Relaxed structures: P-3m1 BaMg2As2(10-11) on Cmce Ba2PdF6(111)

2 cells of BaMg2As2(10-11) on 1 of Ba2PdF6(111), with [2-1-1-3] along [01-1]; the film is strained by +1.7% and −2.7% in the plane and +0.4% along its normal. The learned potential PET-MAD placed the film on the substrate, for up to three pairs of terminations. DFT then relaxed up to 6 Å on each side of the interface, with the rest of the substrate held and the rest of the film rigid, and the same atoms of each slab alone.

The interface (28 As, 34 Ba, 60 F, 28 Mg and 10 Pd atoms), relaxed in r2SCAN+rVV10:
160
Lattice="8.6838 0 0 2.1714 8.7971 0 0 0 60.48" pbc="T T F"
F 8.632 0.268 7.111
Ba 7.522 2.333 7.814
F 8.725 4.764 8.212
Ba 10.239 7.178 8.735
F 6.553 0.356 8.974
F 3.127 2.819 9.685
F 5.94 3.011 9.739
F 8.845 2.376 9.944
Pd 4.42 4.26 10.045
Pd 8.855 4.381 10.201
F 2.953 5.584 10.289
F 5.712 5.677 10.386
F 8.801 6.306 10.722
F 2.209 8.419 10.961
F 6.431 8.581 11.291
Ba 6.432 1.026 11.501
Ba 2.157 1.203 11.498
F 9.119 4.031 12.073
F 4.345 2.241 12.58
Ba 6.5 6.436 12.736
Ba 2.17 6.363 12.804
F 8.7 7.828 13.242
F 4.3 7.887 13.165
F 4.349 4.925 13.291
F 1.394 1.853 13.946
F 7.295 1.855 13.939
Pd 4.345 3.215 14.289
Pd 8.686 3.215 14.289
F 1.394 4.574 14.638
F 7.295 4.575 14.632
F 4.348 1.511 15.291
F 2.197 7.351 15.318
F 6.492 7.339 15.363
Ba 2.173 0.03 15.718
Ba 6.515 0.03 15.718
F 4.348 4.231 15.984
F 8.682 1.126 16.802
Ba 2.173 5.327 17.067
Ba 6.515 5.327 17.067
F 8.709 6.815 17.422
F 8.683 3.846 17.494
F 4.321 6.804 17.467
F 2.952 0.784 18.147
F 5.735 0.782 18.153
Pd 4.344 2.143 18.497
Pd 8.685 2.143 18.497
F 2.952 3.504 18.84
F 5.735 3.502 18.846
F 8.689 0.44 19.499
F 6.538 6.279 19.526
F 2.149 6.268 19.571
Ba 4.344 7.756 19.926
Ba 8.686 7.756 19.926
F 8.689 3.16 20.191
F 4.34 0.055 21.009
Ba 2.172 4.256 21.275
Ba 6.514 4.256 21.275
F 4.367 5.744 21.63
F 4.34 2.775 21.702
F 8.662 5.732 21.675
F 3.564 8.508 22.361
F 9.465 8.509 22.355
Pd 4.343 1.071 22.704
Pd 8.685 1.071 22.704
F 7.293 2.432 23.047
F 1.392 2.431 23.054
F 2.196 5.299 23.683
F 6.517 8.165 23.698
F 6.58 5.237 23.807
Ba 4.372 6.723 24.2
Ba 8.739 6.788 24.271
F 4.364 2.058 24.396
Ba 2.312 3.277 25.325
Ba 6.496 3.117 25.409
F 6.551 0.456 25.612
F 4.479 4.605 25.628
F 2.29 7.359 25.7
F 8.701 4.401 25.888
F 1.95 0.91 26.52
F 7.845 6.964 26.873
Pd 5.691 0.091 27.348
Pd 2.901 8.24 27.499
F 5.568 2.057 27.723
F 2.491 4.028 27.738
Ba 9.017 5.142 28.383
Ba 3.06 1.786 28.793
F 10.42 7.089 28.928
F 6.981 8.531 29.108
F 0.692 2.798 29.356
F 3.592 8.758 29.434
Mg 2.412 7.714 30.626
Mg 9.348 2.805 31.258
Ba 7.07 8.15 31.736
As 8.774 5.362 31.75
As 7.686 0.937 31.879
Ba 5.917 3.786 31.989
As 3.075 2.232 32.194
As 4.204 6.636 32.234
Mg 2.405 4.826 32.949
Mg 1.334 0.315 33.099
Mg 8.37 5.51 34.407
Mg 7.274 1.069 34.467
As 6.605 3.616 35.226
As 7.679 8.009 35.228
Ba 3.746 2.041 35.429
Ba 4.842 6.441 35.445
As 0.894 0.473 35.728
As 1.966 4.873 35.663
Mg 8.892 2.989 36.453
Mg 9.978 7.388 36.453
Mg 6.186 3.738 37.919
Mg 7.271 8.137 37.919
As 4.428 1.858 38.713
As 5.513 6.257 38.713
Ba 1.569 0.282 38.92
Ba 2.654 4.68 38.92
As 8.479 3.106 39.13
As 9.565 7.505 39.13
Mg 6.718 1.23 39.925
Mg 7.803 5.629 39.925
Mg 4.011 1.98 41.391
Mg 5.097 6.378 41.391
As 2.253 0.1 42.186
As 3.339 4.498 42.186
Ba 9.164 2.922 42.393
Ba 10.249 7.32 42.393
As 6.305 1.348 42.603
As 7.391 5.746 42.603
Mg 5.629 3.871 43.398
Mg 6.715 8.269 43.398
Mg 1.837 0.221 44.864
Mg 2.922 4.62 44.864
As 1.165 2.74 45.658
As 2.25 7.138 45.658
Ba 6.989 1.163 45.865
Ba 8.075 5.562 45.865
As 5.216 3.988 46.076
As 6.302 8.386 46.076
Mg 3.455 2.112 46.871
Mg 4.54 6.511 46.871
Mg 0.748 2.861 48.337
Mg 1.834 7.26 48.337
As 7.673 0.98 49.077
As 8.759 5.379 49.077
Ba 5.888 3.805 49.316
Ba 6.974 8.203 49.316
As 3.034 2.234 49.601
As 4.12 6.632 49.601
Mg 1.26 0.362 50.357
Mg 2.346 4.761 50.357
Mg 7.17 1.118 51.697
Mg 8.256 5.517 51.697
As 6.529 3.631 52.531
As 7.615 8.03 52.531
Ba 3.741 2.042 52.902
Ba 4.827 6.44 52.902
As 0.834 0.493 53.037
As 1.919 4.891 53.037
Mg 8.848 3.009 53.414
Mg 9.934 7.407 53.414

The strained slab of P-3m1 BaMg2As2(10-11) alone (28 As, 14 Ba and 28 Mg atoms), relaxed in r2SCAN+rVV10:
70
Lattice="8.6838 0 0 2.1714 8.7971 0 0 0 35.84" pbc="T T F"
Mg 0.819 2.843 6.917
Mg 1.905 7.242 6.917
As 7.745 0.961 7.276
As 8.83 5.359 7.276
Ba 5.938 3.807 7.42
Ba 7.022 8.206 7.417
As 3.144 2.219 7.769
As 4.229 6.618 7.769
Mg 1.413 0.334 8.606
Mg 2.499 4.732 8.606
Mg 7.313 1.092 9.958
Mg 8.399 5.491 9.958
As 6.629 3.617 10.72
As 7.714 8.015 10.72
Ba 3.782 2.04 10.997
Ba 4.868 6.439 10.997
As 0.907 0.471 11.23
As 1.992 4.87 11.23
Mg 8.917 2.988 11.979
Mg 10.003 7.387 11.979
Mg 6.211 3.737 13.444
Mg 7.297 8.136 13.444
As 4.453 1.857 14.239
As 5.539 6.256 14.239
Ba 1.594 0.281 14.446
Ba 2.679 4.679 14.446
As 8.505 3.106 14.656
As 9.59 7.504 14.656
Mg 6.743 1.23 15.451
Mg 7.829 5.628 15.451
Mg 4.036 1.979 16.917
Mg 5.122 6.378 16.917
As 2.278 0.099 17.712
As 3.364 4.497 17.712
Ba 9.189 2.921 17.919
Ba 10.274 7.319 17.919
As 6.33 1.347 18.129
As 7.416 5.746 18.129
Mg 5.654 3.87 18.924
Mg 6.74 8.268 18.924
Mg 1.862 0.221 20.39
Mg 2.948 4.619 20.39
As 1.19 2.739 21.184
As 2.275 7.138 21.184
Ba 7.014 1.162 21.391
Ba 8.1 5.561 21.391
As 5.241 3.987 21.602
As 6.327 8.386 21.602
Mg 3.48 2.111 22.397
Mg 4.565 6.51 22.397
Mg 0.773 2.861 23.863
Mg 1.859 7.259 23.863
As 7.698 0.979 24.603
As 8.784 5.378 24.603
Ba 5.913 3.804 24.842
Ba 6.999 8.202 24.842
As 3.059 2.233 25.127
As 4.145 6.631 25.127
Mg 1.286 0.361 25.883
Mg 2.371 4.76 25.883
Mg 7.195 1.117 27.223
Mg 8.281 5.516 27.223
As 6.554 3.63 28.057
As 7.64 8.029 28.057
Ba 3.766 2.041 28.428
Ba 4.852 6.439 28.428
As 0.859 0.492 28.563
As 1.944 4.89 28.563
Mg 8.873 3.008 28.939
Mg 9.959 7.407 28.939
